Relaxed point defects in TlYO3 (R3c)

Each is one defect in a periodic cell, named by the atoms that it adds and removes. Nearby atoms may have rearranged, and its site needn't be the most stable one. Unless it was free, the lattice is the bulk crystal's, which may come from another functional.

O in place of one Y atom (O37Tl12Y11, charge -3), loosely relaxed in r2SCAN:
60
Lattice="-2.8858 8.3307 -5.0598 -5.7716 6.6645 5.0598 5.7716 6.6645 5.0598" pbc="T T T"
Tl -2.825 8.321 -4.927
Tl -2.808 11.518 -2.541
O 1.214 11.594 -0.971
O -1.494 6.477 -0.824
O -2.04 10.376 -0.832
O -4.548 11.724 -0.805
O -1.931 13.188 -0.828
Tl -0.081 9.916 -0.218
O -4.032 7.807 -0.132
Tl -5.777 10.146 0.037
Y 0.025 6.59 0.767
Y -2.85 11.734 0.764
O -0.809 1.723 1.243
O 1.959 13.411 1.42
O -6.747 15.007 1.414
O -0.891 8.495 1.595
O 1.655 9.939 1.556
O -1.158 15.056 1.64
O -3.709 16.497 1.602
O 2.086 6.445 1.656
O -4.103 10.155 1.743
O -6.692 11.445 1.705
O -0.837 11.496 1.653
O -3.774 13.558 1.658
O -1.096 4.956 1.753
O -3.807 6.3 1.778
Tl -2.996 8.316 2.212
Tl 2.912 8.326 2.418
Tl 0.081 13.37 2.4
Tl -5.908 13.383 2.513
Y -0.014 9.984 3.147
Y 2.955 4.984 3.248
Y -2.882 15.008 3.189
Y -2.825 5.012 3.286
Y -5.794 9.994 3.347
O 0.731 15.029 3.978
O -1.95 6.911 4.056
O 3.769 6.865 4.13
O -4.53 8.319 4.069
O 1.18 8.361 4.124
O -1.985 9.854 4.104
O 3.629 9.855 4.053
O 0.781 11.831 4.144
O -1.695 13.387 4.149
O -4.868 11.799 4.241
O -4.855 14.751 4.213
O -2.025 16.82 4.163
O -1.989 19.742 4.203
Tl 0.022 6.676 4.961
Tl -2.828 11.671 4.978
Tl 2.835 11.774 4.951
Y -2.82 8.375 5.623
Y 2.897 8.364 5.68
Y 0.008 13.377 5.715
Y -2.922 18.263 5.723
O -3.63 10.175 6.707
O 2.113 10.17 6.714
O -1.13 11.7 6.703
O -0.793 15.22 6.702
Tl 0.071 10.03 7.5

O in place of one Y atom (O37Tl12Y11, charge +2, atomic moments summing to 0.8 μB), loosely relaxed in r2SCAN:
60
Lattice="-2.8858 8.3307 -5.0598 -5.7716 6.6645 5.0598 5.7716 6.6645 5.0598" pbc="T T T"
Tl -2.883 8.34 -4.86
O -3.791 9.921 -3.599
O -3.083 8.073 -1.228
O -1.923 10.376 -1.004
O 1.221 11.589 -0.953
O -2.032 13.065 -0.953
O -4.566 11.676 -0.894
O -2.264 7.121 -0.741
Tl 0.049 9.939 -0.077
Tl -5.758 10.115 0.019
Y 2.868 11.628 0.737
Y -2.873 11.699 0.725
Y 0.088 6.673 0.801
O -1.257 5.06 1.549
O 1.892 13.409 1.472
O -6.836 14.982 1.487
O 2.037 3.59 1.59
O 2.094 6.478 1.635
O -0.877 8.499 1.611
O 1.692 9.937 1.628
O -4.081 10.057 1.644
O -0.845 11.394 1.585
O -3.68 13.534 1.637
O -3.721 16.458 1.637
O -3.809 6.401 1.718
O -6.674 11.516 1.745
O -1.169 14.973 1.67
Tl -0.024 3.318 2.364
Tl -2.939 8.312 2.409
Tl 0.018 13.266 2.409
Tl -5.763 13.376 2.414
Tl 2.951 8.346 2.458
Y 2.933 4.97 3.248
Y -0.028 9.958 3.214
Y -2.868 15.006 3.224
Y -2.895 5.036 3.302
Y -5.767 9.984 3.304
O -1.983 6.9 4.119
O 3.792 6.891 4.127
O 1.178 8.304 4.14
O 3.697 9.836 4.136
O -2.057 9.87 4.123
O -4.955 14.715 4.15
O -4.569 8.321 4.161
O 0.803 11.828 4.195
O -5.039 11.921 4.178
O -1.599 13.384 4.151
O -1.987 16.834 4.2
O -2.051 19.823 4.237
O 1.406 14.694 4.318
Tl -2.905 11.705 4.943
Tl 0.011 6.641 4.978
Tl 2.773 11.573 5.091
Y 2.83 8.296 5.743
Y -2.854 8.397 5.714
Y -0.029 13.249 5.844
O -0.755 15.23 6.613
O -1.185 11.641 6.714
O 2.052 10.14 6.791
Tl 0.007 9.972 7.539

O in place of one Y atom (O37Tl12Y11, charge -2, atomic moments summing to 0.9 μB), loosely relaxed in r2SCAN:
60
Lattice="-2.8858 8.3307 -5.0598 -5.7716 6.6645 5.0598 5.7716 6.6645 5.0598" pbc="T T T"
Tl -2.843 8.318 -4.898
O -3.737 10 -3.752
Tl -2.824 11.521 -2.564
O 1.202 11.583 -0.966
O -2.04 10.397 -0.859
O -1.529 6.53 -0.803
O -4.591 11.745 -0.823
O -1.946 13.204 -0.815
O -3.892 7.873 -0.409
Tl -0.096 9.9 -0.214
Tl -5.804 10.198 0.067
Y -2.879 11.735 0.738
Y 0.018 6.593 0.785
O 1.933 13.405 1.434
O -6.779 15.007 1.441
O 2.127 3.532 1.64
O 2.103 6.449 1.631
O -0.871 8.496 1.62
O 1.681 9.943 1.581
O -3.705 16.48 1.632
O -1.109 4.947 1.735
O -3.779 6.418 1.687
O -4.102 10.118 1.708
O -0.879 11.449 1.656
O -6.721 11.456 1.739
O -3.764 13.549 1.68
O -1.157 15.049 1.668
Tl -2.932 8.36 2.345
Tl 0.028 13.314 2.35
Tl 2.939 8.326 2.413
Tl -5.917 13.393 2.53
Y -2.85 5.037 3.236
Y 0.014 9.985 3.161
Y -2.882 14.983 3.211
Y 2.936 4.978 3.258
Y -5.776 9.984 3.336
O 0.844 15.034 3.932
O -1.977 6.91 4.082
O 3.762 6.869 4.116
O -4.516 8.341 4.101
O 1.177 8.354 4.132
O 3.663 9.816 4.055
O -1.965 9.851 4.144
O -4.888 11.814 4.228
O 0.798 11.855 4.15
O -1.635 13.389 4.17
O -4.869 14.75 4.222
O -2.017 16.805 4.174
O -1.998 19.745 4.175
Tl 2.868 11.731 4.911
Tl 0.008 6.683 4.978
Tl -2.851 11.67 4.969
Y -2.827 8.373 5.683
Y 2.877 8.352 5.686
Y -2.94 18.271 5.721
Y -0.006 13.267 5.781
O -0.735 15.199 6.64
O 2.086 10.212 6.663
O -1.138 11.688 6.715
Tl 0.062 10.001 7.524

O in place of one Tl atom (O37Tl11Y12, charge +1, atomic moments summing to 1.7 μB), loosely relaxed in r2SCAN:
60
Lattice="-2.8858 8.3307 -5.0598 -5.7716 6.6645 5.0598 5.7716 6.6645 5.0598" pbc="T T T"
O -3.843 9.905 -3.281
Y -2.915 8.312 -1.989
O 1.185 11.63 -0.934
O -1.998 13.108 -0.861
O -1.685 6.695 -0.842
O -2.092 10.162 -0.844
O -4.631 11.791 -0.813
Tl -0.056 9.959 -0.11
Y 0.006 6.636 0.723
Y -2.901 11.657 0.732
Y 2.789 11.706 0.722
O 2.035 3.49 1.646
O 1.64 10.081 1.647
O -6.685 11.511 1.58
O -1.15 15.05 1.613
O -3.786 16.384 1.604
O -1.241 5.033 1.684
O 2.051 6.45 1.724
O -3.777 6.487 1.673
O -0.795 8.488 1.675
O -4.125 10.018 1.659
O -0.909 11.41 1.703
O -3.654 13.516 1.712
O 1.959 13.348 1.831
O -6.856 14.989 1.77
Tl -2.843 8.353 2.336
Tl 2.801 8.4 2.346
Tl -0.033 3.349 2.504
Tl -5.718 13.338 2.48
Tl -0.065 13.301 2.486
Y 2.856 4.882 3.172
Y -2.889 5.058 3.211
Y -5.872 10.078 3.159
Y -2.853 15.03 3.244
Y -0.011 9.972 3.26
O 1.295 8.28 4.147
O -4.451 8.525 4.052
O -2.047 17.007 4.104
O -2.425 20.217 4.149
O 4.346 6.524 4.237
O -2.043 6.858 4.16
O -2.066 9.753 4.181
O 3.702 9.768 4.161
O -4.949 11.842 4.193
O -1.714 13.358 4.203
O 0.832 14.801 4.216
O 0.772 11.78 4.29
O -4.814 14.789 4.282
Tl -2.891 11.644 4.937
Tl 2.853 11.722 4.938
Tl 0.009 16.692 4.916
Tl 0.004 6.645 4.978
Y -2.962 8.241 5.785
Y 2.925 8.423 5.84
Y -0.014 13.353 5.79
O -1.212 11.648 6.682
O -0.921 15.189 6.723
O 2 10.211 6.77
Tl -0.085 9.92 7.359
O -0.134 13.05 9.646

O in place of one Tl atom (O37Tl11Y12, charge -1), loosely relaxed in r2SCAN:
60
Lattice="-2.8858 8.3307 -5.0598 -5.7716 6.6645 5.0598 5.7716 6.6645 5.0598" pbc="T T T"
O -3.85 9.901 -3.196
Y -2.904 8.304 -1.943
O 1.132 11.593 -0.919
O -1.69 6.675 -0.822
O -2.096 10.171 -0.824
O -4.633 11.825 -0.811
O -2.001 13.145 -0.843
Tl -0.062 9.954 -0.087
Y -0.012 6.644 0.738
Y -2.885 11.683 0.73
Y 2.781 11.785 0.681
O -4.128 10.084 1.593
O 1.682 10.088 1.634
O -6.703 11.529 1.585
O -1.156 15.054 1.649
O -3.813 16.398 1.618
O 1.997 3.498 1.651
O -1.242 5.043 1.703
O -3.742 6.475 1.66
O 2.019 6.452 1.71
O -0.836 8.494 1.701
O -0.911 11.433 1.739
O -3.645 13.518 1.748
O -6.845 15.007 1.835
O 1.949 13.348 1.898
Tl 2.829 8.377 2.344
Tl -0.044 3.376 2.526
Tl -2.886 8.409 2.451
Tl -5.726 13.318 2.482
Tl -0.073 13.314 2.568
Y 2.863 4.897 3.197
Y -2.971 5.039 3.218
Y -5.795 10.01 3.199
Y 0.049 9.985 3.264
Y -2.869 15.058 3.265
O -4.393 8.606 4.019
O -2.451 20.05 4.033
O 1.305 8.256 4.135
O -2.046 17.012 4.113
O 4.202 6.476 4.17
O -2.063 6.79 4.21
O 3.74 9.746 4.169
O -4.938 11.857 4.195
O -1.711 13.398 4.242
O -1.887 9.798 4.266
O 0.777 11.788 4.339
O -4.819 14.784 4.305
O 0.836 14.797 4.269
Tl -2.869 11.619 4.928
Tl 0.01 16.712 4.929
Tl -0.026 6.672 5.014
Tl 2.867 11.677 4.959
Y -3.058 8.26 5.71
Y 3.013 8.297 5.765
Y -0.01 13.345 5.888
O 2.065 10.127 6.713
O -1.256 11.637 6.654
O -0.915 15.222 6.689
Tl -0.056 9.936 7.328
O -0.15 13.073 8.971

O in place of one Tl atom (O37Tl11Y12, charge -3), loosely relaxed in r2SCAN:
60
Lattice="-2.8858 8.3307 -5.0598 -5.7716 6.6645 5.0598 5.7716 6.6645 5.0598" pbc="T T T"
O -3.786 9.927 -3.25
Y -2.886 8.335 -1.965
O 1.148 11.62 -0.919
O -1.969 13.148 -0.89
O -1.673 6.716 -0.818
O -2.064 10.159 -0.817
O -4.587 11.78 -0.822
Tl -0.022 9.995 -0.1
O 0.955 14.481 -0.092
Y -0.011 6.666 0.723
Y -2.872 11.677 0.704
O -3.719 6.486 1.625
O 2.032 6.463 1.624
O -4.084 10.082 1.617
O 1.662 10.125 1.608
O -6.668 11.482 1.621
O -3.773 16.462 1.647
O 2.07 3.511 1.671
O -1.164 5.047 1.661
O -0.827 8.515 1.692
O -0.903 11.47 1.719
O -3.674 13.505 1.692
O -1.192 15.087 1.702
O -6.812 15.016 1.827
O 2.055 13.224 2.065
Tl 2.815 8.436 2.241
Tl 0.022 3.394 2.501
Tl -2.881 8.391 2.464
Tl -5.744 13.282 2.487
Tl -0.03 13.353 2.522
Y -2.914 5.016 3.195
Y 2.997 5.044 3.23
Y -5.777 9.945 3.214
Y 0.037 10.016 3.258
Y -2.886 15.008 3.255
O 4.042 7.077 3.785
O -1.998 19.59 3.95
O 1.237 8.305 4.121
O -4.412 8.509 4.062
O 3.73 9.846 4.101
O -2.017 6.814 4.21
O -1.908 9.807 4.239
O -4.94 11.828 4.187
O -1.702 13.371 4.227
O 0.879 14.813 4.245
O 0.758 11.813 4.315
O -4.848 14.78 4.273
O -2.074 16.766 4.265
Tl 2.871 11.693 4.921
Tl 0.002 16.709 4.932
Tl 0.02 6.683 5.018
Tl -2.867 11.621 4.983
Y 3.085 8.221 5.621
Y -2.908 18.536 5.632
Y -3.004 8.269 5.723
Y 0.009 13.339 5.852
O 2.175 10.103 6.605
O -1.185 11.64 6.661
O -0.863 15.214 6.671
Tl 0.108 9.94 7.408

O in place of one Tl atom (O37Tl11Y12, charge -5), loosely relaxed in r2SCAN:
60
Lattice="-2.8858 8.3307 -5.0598 -5.7716 6.6645 5.0598 5.7716 6.6645 5.0598" pbc="T T T"
O -4.683 9.842 -2.373
Y -2.922 8.407 -2.2
O -1.718 6.704 -0.923
O -2.034 10.121 -0.885
O 1.153 11.631 -0.867
O -1.968 13.135 -0.905
O -4.578 11.968 -0.712
Tl 0.016 9.952 -0.123
Y -0.012 6.592 0.626
Y -2.841 11.682 0.654
O 0.069 1.694 1.03
O -4.091 10.054 1.477
O -3.686 6.41 1.575
O 1.975 6.408 1.584
O -0.795 8.459 1.626
O 1.715 10.006 1.632
O -6.661 11.386 1.604
O -1.186 14.991 1.597
O -1.168 5.044 1.669
O -0.866 11.437 1.675
O -3.619 13.44 1.742
O 1.98 13.392 1.678
O -6.748 14.853 1.744
O -3.859 16.429 1.671
Tl -2.829 8.36 2.291
Tl -0.067 3.313 2.449
Tl 2.835 8.3 2.447
Tl -5.703 13.171 2.426
Tl 0.004 13.316 2.553
Y -5.793 9.864 3.125
Y -2.938 5.029 3.216
Y 2.956 4.992 3.231
Y 0 9.971 3.243
Y -2.875 14.971 3.225
O -4.397 8.32 3.728
O 3.572 6.913 4.018
O -2.021 19.538 3.96
O 3.776 9.835 4.147
O -4.953 11.751 4.13
O -2.039 6.83 4.204
O -1.98 9.786 4.181
O -1.699 13.331 4.218
O -4.827 14.75 4.246
O -2.014 16.723 4.193
O 1.148 8.395 4.253
O 0.753 11.738 4.258
O 1.011 14.513 4.303
Tl 0.147 16.614 4.695
Tl 2.863 11.691 4.91
Tl -0.017 6.691 5.008
Tl -2.855 11.599 5.011
Y -3.302 8.25 5.624
Y -2.84 18.4 5.64
Y 3.169 8.255 5.737
Y 0.023 13.311 5.869
O 2.141 10.163 6.568
O -0.887 15.148 6.637
O -3.639 10.22 6.688
O -1.158 11.639 6.708
Tl 0.083 9.886 7.377

O in place of one Tl atom (O37Tl11Y12, charge +2, atomic moments summing to 2.6 μB), loosely relaxed in r2SCAN:
60
Lattice="-2.8858 8.3307 -5.0598 -5.7716 6.6645 5.0598 5.7716 6.6645 5.0598" pbc="T T T"
O -3.791 9.913 -3.291
Y -2.916 8.302 -1.954
O 1.185 11.612 -0.934
O -2.007 13.1 -0.865
O -1.702 6.689 -0.83
O -2.095 10.163 -0.849
O -4.619 11.764 -0.843
Tl -0.05 9.966 -0.09
Y 0.007 6.639 0.734
Y -2.92 11.663 0.741
Y 2.776 11.715 0.722
O -4.151 10.009 1.609
O -6.688 11.528 1.583
O -1.157 15.039 1.61
O -3.771 16.396 1.603
O 2.042 3.495 1.661
O -1.235 5.015 1.673
O 2.048 6.443 1.727
O -3.783 6.478 1.677
O -0.803 8.495 1.679
O 1.637 10.089 1.664
O -0.916 11.413 1.698
O -3.684 13.528 1.694
O 1.93 13.391 1.811
O -6.878 14.967 1.769
Tl -2.859 8.351 2.327
Tl 2.795 8.4 2.35
Tl -0.013 3.367 2.529
Tl -5.729 13.342 2.509
Tl -0.086 13.298 2.498
Y 2.868 4.885 3.194
Y -2.891 5.055 3.22
Y -5.88 10.078 3.16
Y -2.864 15.034 3.242
Y -0.019 9.967 3.271
O -4.388 8.615 4.073
O -2.055 17.003 4.124
O -2.042 6.854 4.167
O 1.299 8.276 4.154
O -2.092 9.758 4.184
O 3.703 9.754 4.17
O -4.95 11.865 4.171
O -1.722 13.347 4.195
O 0.81 14.805 4.194
O -2.37 20.184 4.188
O 4.386 6.447 4.322
O 0.774 11.79 4.278
O -4.835 14.789 4.273
Tl 2.848 11.693 4.947
Tl -0.011 16.692 4.929
Tl -0.001 6.649 4.975
Tl -2.894 11.64 4.964
Y -2.95 8.233 5.796
Y 2.921 8.415 5.844
Y -0.02 13.354 5.789
O -1.2 11.661 6.714
O -0.924 15.181 6.736
O 2.01 10.197 6.77
Tl -0.076 9.926 7.371
O -0.053 13.104 9.33

O in place of one Tl atom (O37Tl11Y12, charge -2, atomic moments summing to 0.9 μB), loosely relaxed in r2SCAN:
60
Lattice="-2.8858 8.3307 -5.0598 -5.7716 6.6645 5.0598 5.7716 6.6645 5.0598" pbc="T T T"
O -3.797 9.915 -3.26
Y -2.869 8.338 -1.968
O 1.158 11.615 -0.929
O -1.976 13.14 -0.895
O -1.668 6.709 -0.839
O -2.062 10.168 -0.831
O -4.594 11.783 -0.837
Tl -0.025 9.988 -0.095
O 0.769 14.478 -0.026
Y 0.01 6.667 0.725
Y -2.877 11.683 0.703
O 2.037 3.507 1.635
O -3.711 6.486 1.62
O -4.108 10.076 1.59
O 1.651 10.14 1.6
O -6.665 11.468 1.644
O -3.751 16.488 1.629
O -1.175 5.052 1.655
O 2.046 6.49 1.679
O -0.83 8.516 1.688
O -0.91 11.477 1.729
O -3.67 13.504 1.699
O -1.2 15.103 1.676
O -6.797 15.024 1.825
O 2.025 13.325 1.914
Tl 2.826 8.467 2.233
Tl -2.873 8.389 2.446
Tl -0.015 3.389 2.501
Tl -5.735 13.287 2.472
Tl -0.035 13.355 2.512
Y 2.937 4.93 3.149
Y -2.924 5.048 3.217
Y -5.758 9.954 3.226
Y -2.894 15.014 3.246
Y 0.044 10.014 3.259
O 4.06 6.903 3.959
O -4.389 8.488 4.028
O -2.023 19.585 3.956
O 1.303 8.311 4.1
O 3.748 9.805 4.117
O -1.99 6.817 4.222
O -1.9 9.813 4.234
O -4.918 11.843 4.192
O -1.682 13.383 4.205
O 0.883 14.799 4.225
O 0.803 11.808 4.288
O -4.834 14.788 4.289
O -2.048 16.736 4.298
Tl -2.845 11.633 4.936
Tl 2.899 11.696 4.935
Tl 0.022 16.698 4.939
Tl 0.043 6.694 5
Y -2.992 8.27 5.707
Y 3.021 8.351 5.728
Y -2.878 18.492 5.653
Y 0.028 13.332 5.824
O 2.154 10.157 6.628
O -1.204 11.66 6.643
O -0.858 15.146 6.755
Tl 0.072 9.959 7.442

O in place of one Tl atom (O37Tl11Y12, charge -4, atomic moments summing to 0.9 μB), loosely relaxed in r2SCAN:
60
Lattice="-2.8858 8.3307 -5.0598 -5.7716 6.6645 5.0598 5.7716 6.6645 5.0598" pbc="T T T"
O -4.559 9.819 -2.46
Y -2.898 8.345 -2.164
O -1.73 6.7 -0.908
O -2.049 10.142 -0.913
O 1.177 11.6 -0.903
O -1.958 13.121 -0.885
O -4.575 11.907 -0.733
Tl -5.622 9.96 -0.298
Tl 0.001 9.947 -0.133
Y -0.028 6.616 0.646
Y -2.839 11.664 0.682
O -0.231 1.687 0.994
O -4.065 10.039 1.542
O 2.073 3.503 1.643
O -3.717 6.442 1.612
O 1.97 6.386 1.579
O -0.814 8.477 1.628
O 1.714 9.989 1.595
O -6.628 11.408 1.591
O -1.17 14.996 1.608
O -1.174 5.025 1.658
O -0.858 11.437 1.659
O 1.984 13.352 1.712
O -3.625 13.456 1.711
O -3.822 16.422 1.653
O -6.748 14.916 1.753
Tl 2.842 8.29 2.402
Tl -2.854 8.355 2.38
Tl -5.71 13.203 2.431
Tl -0.038 3.343 2.483
Tl -0.01 13.314 2.533
Y -2.944 5.016 3.215
Y 2.962 4.976 3.222
Y -5.795 9.879 3.164
Y 0.028 9.981 3.219
Y -2.869 14.969 3.225
O -4.385 8.419 3.919
O 3.547 6.902 3.98
O -2.017 19.537 3.97
O 3.727 9.846 4.086
O -4.964 11.774 4.138
O -2.008 6.821 4.178
O 1.148 8.384 4.225
O -1.942 9.799 4.186
O 0.769 11.773 4.244
O -1.71 13.323 4.207
O -4.836 14.74 4.226
O -1.968 16.726 4.166
O 0.958 14.593 4.297
Tl 2.867 11.681 4.926
Tl 0.024 6.673 4.988
Tl -2.891 11.594 4.986
Y -2.834 18.386 5.642
Y -3.089 8.256 5.674
Y 3.128 8.253 5.676
Y 0 13.293 5.846
O 2.135 10.166 6.579
O -0.855 15.151 6.647
O -1.188 11.613 6.675
Tl 0.086 9.897 7.387

Y in place of one O atom (O35Tl12Y13, charge +3), loosely relaxed in r2SCAN:
60
Lattice="-2.8858 8.3307 -5.0598 -5.7716 6.6645 5.0598 5.7716 6.6645 5.0598" pbc="T T T"
Tl -3.353 11.029 -2.024
Y -2.767 8.091 -1.73
O -1.634 6.519 -0.903
O 1.143 11.686 -0.884
O -2.083 12.929 -0.785
O -2.146 9.891 -0.488
O -4.757 11.812 -0.481
Tl -0.012 10.049 -0.057
Y 0.262 3.673 0.615
Y -0.025 6.854 0.671
Y 2.8 11.705 0.679
Y -2.871 11.636 0.985
O -1.111 5.096 1.611
O 1.951 6.317 1.556
O -4.103 9.907 1.621
O -6.765 11.493 1.623
O 2.03 13.679 1.558
O -7.043 15.031 1.643
O -1.217 14.998 1.625
O -3.646 16.465 1.581
O 2.115 3.424 1.66
O -3.763 6.524 1.696
O -0.77 8.559 1.74
O 1.762 9.981 1.69
O -0.791 11.455 1.723
O -3.751 13.533 1.714
Tl 2.792 8.174 2.333
Tl -5.791 13.3 2.355
Tl 0.006 13.362 2.39
Tl -2.826 8.351 2.451
Y -5.913 9.888 2.806
Y 2.774 4.902 3.207
Y -2.831 5.025 3.197
Y -2.921 15.021 3.226
Y 0.048 10 3.282
O 3.708 6.84 4.121
O 1.223 8.276 4.122
O -4.913 11.722 4.146
O -1.65 13.362 4.102
O -4.976 14.839 4.105
O 0.881 14.854 4.065
O -2.148 16.908 4.14
O -1.996 19.77 4.12
O -2.065 6.863 4.179
O -2.03 9.77 4.157
O 0.95 11.874 4.158
O -4.786 8.547 4.407
O 4.114 9.76 4.512
Tl -0.127 16.643 4.784
Tl -0.013 6.527 4.938
Tl -2.742 11.686 4.925
Tl 2.908 11.588 5.049
Y 2.759 8.26 5.645
Y 0.06 13.313 5.699
Y -2.797 8.273 5.818
O -0.99 15.105 6.516
O 2.119 10.128 6.715
O -1.164 11.724 6.702
Tl 0 10.036 7.461
Tl 0.034 13.274 9.879

Y in place of one O atom (O35Tl12Y13, charge +5), loosely relaxed in r2SCAN:
60
Lattice="-2.8858 8.3307 -5.0598 -5.7716 6.6645 5.0598 5.7716 6.6645 5.0598" pbc="T T T"
Tl -2.732 11.807 -1.81
Y -2.788 8.135 -1.664
O 0.774 8.112 -0.879
O 1.165 11.642 -0.891
O -1.665 6.5 -0.837
O -2.17 10.055 -0.661
O -4.582 11.787 -0.634
O -1.766 13.163 -0.451
Tl -0.014 10.026 -0.041
Tl -2.964 14.926 0.005
Y 0.173 3.524 0.419
Y -0.059 6.774 0.747
Y 2.82 11.699 0.679
Y -2.934 11.588 1.143
O -6.672 11.562 1.519
O 1.966 6.275 1.576
O -3.703 6.429 1.615
O -4.128 9.812 1.561
O 2.041 13.688 1.579
O -3.702 16.443 1.641
O -0.87 8.548 1.68
O 1.733 9.99 1.693
O -0.825 11.41 1.706
O -7.102 15.102 1.682
O -1.217 15.074 1.732
O 1.882 3.361 1.81
O -0.93 4.867 1.797
O -3.781 13.523 1.76
Tl 2.753 8.183 2.276
Tl -0.022 13.346 2.306
Tl -5.831 13.357 2.424
Tl -2.895 8.279 2.509
Y -5.983 9.87 2.66
Y -2.882 4.982 3.202
Y 2.983 4.993 3.234
Y -0.026 9.978 3.268
Y -2.915 15.013 3.31
O 0.874 14.813 4.034
O 3.768 6.892 4.114
O 1.153 8.243 4.077
O -4.944 11.663 4.147
O 0.867 11.856 4.105
O -1.658 13.313 4.056
O -2.089 16.933 4.132
O -2.025 19.755 4.093
O -2.115 6.829 4.218
O -2.109 9.771 4.197
O -4.775 8.482 4.298
O 4.032 9.763 4.414
Tl -0.027 16.659 4.609
Tl -2.787 11.713 4.922
Tl 2.811 11.554 4.958
Y 2.677 8.229 5.572
Y 0.042 13.301 5.658
Y -2.822 8.284 5.843
O -1.06 15.093 6.403
O 2.159 10.109 6.679
O -1.169 11.651 6.655
Tl 0.041 9.995 7.452
Tl 0.06 13.242 9.928

Y in place of one O atom (O35Tl12Y13, charge +4, atomic moments summing to 0.8 μB), loosely relaxed in r2SCAN:
60
Lattice="-2.8858 8.3307 -5.0598 -5.7716 6.6645 5.0598 5.7716 6.6645 5.0598" pbc="T T T"
Tl -2.92 11.423 -1.897
Y -2.796 8.137 -1.708
O -1.663 6.534 -0.876
O 1.16 11.668 -0.888
O -4.648 11.821 -0.553
O -1.944 12.982 -0.618
O -2.129 9.938 -0.502
Tl -2.935 14.874 -0.059
Tl 0.021 10.038 -0.016
Y 0.202 3.59 0.473
Y -0.05 6.803 0.713
Y 2.824 11.706 0.676
Y -2.907 11.62 1.128
O 1.951 6.297 1.572
O -3.735 6.481 1.646
O -4.134 9.857 1.575
O -6.706 11.543 1.554
O 2.034 13.685 1.561
O -3.674 16.455 1.61
O 1.988 3.392 1.734
O -1.045 4.976 1.677
O -0.816 8.538 1.739
O 1.751 9.996 1.708
O -0.803 11.421 1.733
O -3.774 13.546 1.74
O -1.225 15.013 1.662
O -7.075 15.09 1.664
Tl 2.762 8.176 2.309
Tl -0.002 13.341 2.349
Tl -5.816 13.343 2.401
Tl -2.875 8.323 2.482
Y -5.974 9.878 2.7
Y 2.865 4.943 3.226
Y -2.855 5.005 3.194
Y 0.009 9.981 3.299
Y -2.91 15.024 3.273
O 0.865 14.835 4.035
O 3.725 6.856 4.115
O 1.183 8.243 4.109
O -4.923 11.706 4.121
O 0.911 11.863 4.145
O -1.654 13.33 4.072
O -2.104 16.927 4.132
O -2.006 19.771 4.104
O -2.089 6.844 4.197
O -2.08 9.782 4.181
O -4.976 14.805 4.162
O -4.775 8.504 4.309
O 4.047 9.75 4.427
Tl -0.049 16.673 4.669
Tl -2.77 11.711 4.935
Tl 2.87 11.578 5.012
Y 2.713 8.241 5.614
Y 0.046 13.313 5.675
Y -2.797 8.28 5.821
O -1.043 15.1 6.438
O 2.134 10.116 6.699
O -1.175 11.691 6.684
Tl 0.016 10.016 7.459
Tl 0.041 13.26 9.897

Tl in place of one O atom (O35Tl13Y12, charge +1), loosely relaxed in r2SCAN:
60
Lattice="-2.8858 8.3307 -5.0598 -5.7716 6.6645 5.0598 5.7716 6.6645 5.0598" pbc="T T T"
Tl -3.129 9.358 -4.255
O -1.178 8.538 -3.133
Tl -2.895 11.641 -2.528
Y -2.776 8.21 -1.462
O -2.106 13.104 -0.882
O 0.82 8.142 -0.827
O -2.065 10.191 -0.8
O -4.575 11.624 -0.843
O 1.182 11.768 -0.791
O -1.683 6.561 -0.743
Tl 0.031 10.04 -0.097
Y 0.012 6.694 0.783
Y -2.903 11.655 0.77
Y 2.865 11.745 0.795
O 2.061 6.438 1.596
O -0.936 8.554 1.634
O -0.831 11.522 1.597
O -3.778 13.531 1.644
O 2.087 3.543 1.709
O -1.169 5.023 1.695
O -4.103 10.035 1.659
O 1.718 9.998 1.677
O -6.672 11.525 1.714
O -1.248 14.986 1.693
O -3.699 16.456 1.74
O -3.892 6.494 1.809
O 2.144 13.659 1.782
Tl 0.07 13.388 2.315
Tl 2.918 8.329 2.384
Tl -5.808 13.39 2.467
Tl -2.909 8.389 2.564
Tl -2.863 18.245 2.562
Y -0.03 10.078 3.192
Y -2.805 4.946 3.257
Y 2.803 4.999 3.274
Y -5.779 10.091 3.251
Y -2.905 14.924 3.307
O 0.936 11.867 4.131
O -1.698 13.251 4.115
O 0.867 14.881 4.132
O 3.347 6.91 4.154
O 0.899 8.356 4.171
O 3.765 9.709 4.231
O -4.956 11.936 4.183
O -1.862 19.444 4.167
O -2.161 6.842 4.256
O -4.413 8.702 4.285
O -1.902 9.881 4.314
O -2.126 16.693 4.367
Tl -0.12 6.599 4.994
Tl -2.945 11.643 5.005
Tl -0.068 16.69 5.03
Tl 2.901 11.561 5.058
Y 0.005 13.334 5.544
Y 2.48 8.324 5.599
Y -2.817 8.379 5.845
O 2.077 10.188 6.701
O -0.757 15.115 6.772
O -1.024 11.823 6.937
Tl 0.038 13.1 8.62
